Relaxed structures: Pnma CaTiO3(010) on Pnma Ba3GeO(010)

2 cells of CaTiO3(010) on 1 of Ba3GeO(010), with [10-1] along [001]; the film is strained by −0.3% and −2.1% in the plane and +0.9% along its normal. The learned potential PET-MAD placed the film on the substrate, for up to three pairs of terminations. DFT then relaxed up to 6 Å on each side of the interface, with the rest of the substrate held and the rest of the film rigid, and the same atoms of each slab alone.

The strained slab of Pnma CaTiO3(010) alone (20 Ca, 60 O and 20 Ti atoms), relaxed in r2SCAN+rVV10:
100
Lattice="7.5074 0 0 0 7.5859 0 0 0 30.72" pbc="T T F"
O 5.575 0.026 6.569
O 0.209 1.647 6.648
O 1.821 3.819 6.569
O 3.963 5.44 6.649
Ti 7.477 3.41 6.972
Ti 3.577 3.534 6.976
Ti 3.723 7.203 6.972
Ti 7.331 7.327 6.977
O 5.595 3.376 7.139
O 1.841 7.169 7.139
O 3.524 1.672 7.157
O 7.278 5.465 7.158
Ca 1.752 1.443 8.677
Ca 5.396 1.583 8.651
Ca 5.505 5.236 8.677
Ca 1.642 5.376 8.651
O 7.178 0.071 8.794
O 0.305 3.292 8.792
O 3.424 3.864 8.794
O 4.058 7.085 8.792
O 3.372 1.617 10.407
O 5.563 3.197 10.375
O 7.125 5.409 10.407
O 1.809 6.99 10.375
Ti 3.712 3.546 10.726
Ti 7.457 3.558 10.72
Ti 3.705 7.349 10.72
Ti 7.467 7.341 10.726
O 5.561 0.021 11.047
O 0.235 1.614 11.017
O 1.808 3.814 11.047
O 3.988 5.407 11.017
Ca 5.737 1.742 12.619
Ca 1.933 1.794 12.616
O 3.916 3.181 12.617
O 7.092 3.731 12.618
Ca 1.983 5.535 12.619
Ca 5.687 5.587 12.616
O 0.162 6.974 12.617
O 3.338 7.524 12.618
O 5.568 0.054 14.228
O 0.254 1.63 14.246
O 1.815 3.847 14.228
O 4.008 5.423 14.246
Ti 3.692 3.528 14.54
Ti 7.447 3.528 14.54
Ti 3.694 7.321 14.54
Ti 7.446 7.321 14.54
O 3.379 1.634 14.832
O 7.133 5.427 14.832
O 5.572 3.211 14.852
O 1.818 7.004 14.852
O 7.224 0.084 16.462
Ca 1.7 1.466 16.462
Ca 5.401 1.522 16.464
O 0.295 3.325 16.463
O 3.47 3.877 16.462
Ca 1.648 5.315 16.464
Ca 5.454 5.259 16.462
O 4.049 7.118 16.463
O 3.379 1.635 18.092
O 5.571 3.214 18.074
O 7.132 5.428 18.092
O 1.817 7.007 18.074
Ti 3.692 3.528 18.385
Ti 7.447 3.527 18.386
Ti 3.693 7.32 18.386
Ti 7.446 7.321 18.385
O 5.567 0.055 18.697
O 0.252 1.631 18.68
O 1.814 3.848 18.697
O 4.006 5.424 18.68
Ca 1.94 1.776 20.271
Ca 5.719 1.754 20.273
O 3.904 3.207 20.289
O 7.115 3.727 20.288
Ca 1.965 5.547 20.273
Ca 5.694 5.569 20.271
O 0.15 7 20.289
O 3.361 7.52 20.288
O 5.579 0.125 21.968
O 0.323 1.641 21.979
O 1.825 3.918 21.968
O 4.076 5.434 21.979
Ti 3.682 3.5 22.259
Ti 7.427 3.512 22.257
Ti 3.673 7.305 22.257
Ti 7.435 7.293 22.259
O 3.325 1.638 22.466
O 5.576 3.15 22.47
O 7.079 5.431 22.466
O 1.822 6.943 22.47
Ca 5.49 1.413 23.945
Ca 1.736 5.206 23.945
Ca 1.603 1.551 23.951
Ca 5.357 5.344 23.951
O 7.313 0.033 24.137
O 0.235 3.397 24.137
O 3.559 3.825 24.137
O 3.989 7.19 24.137

The interface (30 Ba, 20 Ca, 10 Ge, 70 O and 20 Ti atoms), relaxed in r2SCAN+rVV10:
150
Lattice="7.5074 0 0 0 7.5859 0 0 0 60.48" pbc="T T F"
Ba 5.199 1.669 7.423
O 4.145 3.684 7.361
Ba 5.694 5.381 7.531
Ba 2.91 3.92 9.501
Ba 0.664 0.147 9.681
Ge 7.208 3.423 9.659
Ge 3.862 7.307 9.758
Ba 5.333 1.646 11.913
Ba 5.843 5.399 11.889
O 0.057 7.572 12.243
O 3.684 3.782 12.338
Ba 1.61 2.164 12.734
Ba 2.143 5.957 12.734
Ge 3.682 0.236 15.006
Ba 4.296 3.687 15.006
Ge 0.071 4.029 15.006
Ba 6.965 7.48 15.006
Ba 1.61 2.164 17.279
Ba 2.143 5.957 17.279
O 0 0 17.681
O 3.754 3.793 17.681
Ba 5.364 1.629 18.084
Ba 5.897 5.422 18.084
Ba 0.542 0.106 20.357
Ge 7.436 3.557 20.357
Ba 3.212 3.899 20.357
Ge 3.825 7.35 20.357
Ba 5.364 1.629 22.629
Ba 5.897 5.422 22.629
O 0 0 23.032
O 3.754 3.793 23.032
Ba 1.61 2.164 23.434
Ba 2.143 5.957 23.434
Ge 3.682 0.236 25.707
Ba 4.296 3.687 25.707
Ge 0.071 4.029 25.707
Ba 6.965 7.48 25.707
Ba 1.61 2.164 27.98
Ba 2.143 5.957 27.98
O 3.703 3.791 28.373
O 0.046 0 28.462
Ba 5.346 1.682 28.752
Ba 5.826 5.426 28.782
Ge 3.78 7.347 30.864
Ba 0.647 0.105 30.989
Ge 7.269 3.489 31.012
Ba 2.933 3.917 31.218
Ba 5.696 5.508 33.048
Ba 5.266 1.694 33.059
O 4.133 3.756 33.478
O 5.598 1.064 35.548
O 2.219 1.662 35.641
Ca 3.563 3.619 35.637
O 6.131 5.476 35.585
O 1.774 5.201 35.661
Ca 0.111 3.632 35.79
Ca 3.622 7.391 35.813
Ca 0.011 7.283 35.896
O 5.366 3.395 37.166
O 0.087 1.882 37.265
O 3.876 5.678 37.259
O 1.645 7.236 37.405
Ti 1.968 1.575 37.514
Ti 5.711 1.551 37.462
Ti 1.974 5.349 37.549
Ti 5.725 5.316 37.496
O 3.862 1.148 37.78
O 2.33 3.438 37.775
O 0.11 4.931 37.82
O 6.109 7.186 37.8
O 5.925 1.846 39.432
O 5.402 5.081 39.443
O 1.636 1.364 39.476
Ca 0.233 3.297 39.496
Ca 3.967 3.256 39.476
O 2.221 5.647 39.481
Ca 0.24 7.081 39.492
Ca 4.047 7.099 39.466
O 3.854 1.208 41.061
O 2.293 3.425 41.078
O 0.1 5.001 41.061
O 6.047 7.218 41.078
Ti 1.98 1.527 41.372
Ti 5.732 1.527 41.373
Ti 1.978 5.32 41.373
Ti 5.733 5.32 41.372
O 0.104 1.845 41.685
O 5.418 3.421 41.664
O 3.857 5.637 41.685
O 1.665 7.214 41.664
O 5.51 1.178 43.295
O 2.334 1.73 43.295
Ca 7.441 3.533 43.296
Ca 3.74 3.589 43.295
O 1.756 4.971 43.295
O 6.088 5.523 43.295
Ca 3.687 7.326 43.296
Ca 7.493 7.382 43.295
O 0.103 1.841 44.906
O 5.418 3.42 44.925
O 3.857 5.634 44.906
O 1.665 7.213 44.925
Ti 1.979 1.528 45.219
Ti 5.732 1.528 45.217
Ti 1.978 5.321 45.217
Ti 5.733 5.321 45.219
O 3.853 1.207 45.53
O 2.292 3.424 45.513
O 0.099 5 45.53
O 6.046 7.217 45.513
O 1.624 1.324 47.141
O 5.955 1.874 47.14
Ca 0.269 3.313 47.142
Ca 3.973 3.261 47.139
O 5.378 5.117 47.141
O 2.202 5.667 47.14
Ca 0.219 7.054 47.139
Ca 4.023 7.106 47.142
O 3.846 1.234 48.715
O 2.277 3.439 48.741
O 0.093 5.027 48.715
O 6.031 7.232 48.741
Ti 1.996 1.498 49.026
Ti 5.76 1.512 49.024
Ti 2.007 5.305 49.024
Ti 5.75 5.29 49.026
O 5.407 3.436 49.343
O 1.653 7.229 49.343
O 0.096 1.862 49.375
O 3.85 5.655 49.375
O 5.473 1.185 50.953
O 2.347 1.757 50.955
O 1.719 4.978 50.953
O 6.101 5.55 50.955
Ca 7.433 3.478 51.092
Ca 3.792 3.614 51.068
Ca 3.679 7.271 51.092
Ca 0.038 7.407 51.068
O 0.13 1.684 52.617
O 5.56 3.379 52.599
O 3.884 5.477 52.617
O 1.806 7.172 52.599
Ti 5.613 1.524 52.769
Ti 2.006 1.653 52.774
Ti 1.859 5.317 52.769
Ti 5.76 5.446 52.774
O 2.259 3.407 53.106
O 6.012 7.2 53.106
O 3.861 1.227 53.176
O 0.107 5.019 53.176

The strained slab of Pnma CaTiO3(010) alone (20 Ca, 60 O and 20 Ti atoms), relaxed in r2SCAN+rVV10:
100
Lattice="7.5074 0 0 0 7.5859 0 0 0 30.72" pbc="T T F"
O 5.588 1.221 6.574
O 2.269 1.657 6.574
O 1.83 5.017 6.573
O 6.019 5.446 6.574
Ca 3.63 3.503 6.762
Ca 0.009 3.635 6.769
Ca 7.383 7.288 6.762
Ca 3.763 7.429 6.769
O 0.097 1.907 8.245
O 3.85 5.699 8.243
O 1.59 7.205 8.25
O 5.344 3.411 8.251
Ti 1.949 1.535 8.459
Ti 5.714 1.546 8.458
Ti 1.959 5.341 8.459
Ti 5.701 5.326 8.461
O 3.855 1.126 8.749
O 2.356 3.408 8.738
O 0.1 4.919 8.748
O 6.109 7.199 8.737
O 1.64 1.318 10.422
O 5.938 1.84 10.421
Ca 0.253 3.292 10.447
Ca 3.974 3.259 10.448
O 5.392 5.11 10.422
O 2.183 5.634 10.421
Ca 0.221 7.055 10.448
Ca 4.006 7.085 10.447
O 3.846 1.2 12.024
O 2.285 3.417 12.041
O 0.092 4.993 12.024
O 6.039 7.21 12.041
Ti 1.972 1.519 12.335
Ti 5.724 1.519 12.335
Ti 1.97 5.312 12.335
Ti 5.725 5.312 12.335
O 0.096 1.836 12.647
O 5.41 3.413 12.627
O 3.849 5.629 12.647
O 1.657 7.206 12.627
O 5.502 1.17 14.258
O 2.326 1.722 14.258
Ca 7.433 3.525 14.259
Ca 3.732 3.581 14.258
O 1.748 4.963 14.258
O 6.08 5.514 14.258
Ca 3.679 7.318 14.259
Ca 7.485 7.374 14.258
O 0.095 1.833 15.869
O 5.41 3.412 15.887
O 3.849 5.626 15.869
O 1.657 7.205 15.887
Ti 1.971 1.52 16.181
Ti 5.724 1.519 16.18
Ti 1.97 5.312 16.18
Ti 5.725 5.313 16.181
O 3.845 1.199 16.492
O 2.284 3.416 16.475
O 0.091 4.992 16.492
O 6.038 7.209 16.475
O 1.616 1.316 18.104
O 5.947 1.866 18.103
Ca 0.261 3.305 18.104
Ca 3.965 3.253 18.102
O 5.37 5.109 18.104
O 2.194 5.659 18.103
Ca 0.211 7.046 18.102
Ca 4.015 7.098 18.104
O 3.838 1.226 19.677
O 2.269 3.431 19.703
O 0.085 5.019 19.677
O 6.023 7.224 19.703
Ti 1.988 1.489 19.989
Ti 5.752 1.504 19.986
Ti 1.999 5.297 19.986
Ti 5.742 5.282 19.989
O 0.088 1.854 20.338
O 5.399 3.428 20.305
O 3.842 5.647 20.338
O 1.645 7.221 20.305
O 5.465 1.177 21.916
O 2.339 1.749 21.918
O 1.711 4.97 21.916
O 6.093 5.542 21.918
Ca 3.783 3.606 22.031
Ca 0.03 7.399 22.031
Ca 7.425 3.47 22.054
Ca 3.671 7.263 22.054
O 0.122 1.676 23.58
O 5.551 3.371 23.561
O 3.876 5.469 23.58
O 1.798 7.164 23.561
Ti 5.604 1.516 23.732
Ti 1.998 1.645 23.736
Ti 1.851 5.309 23.732
Ti 5.752 5.437 23.736
O 3.853 1.218 24.139
O 2.251 3.399 24.069
O 0.099 5.011 24.139
O 6.004 7.192 24.069
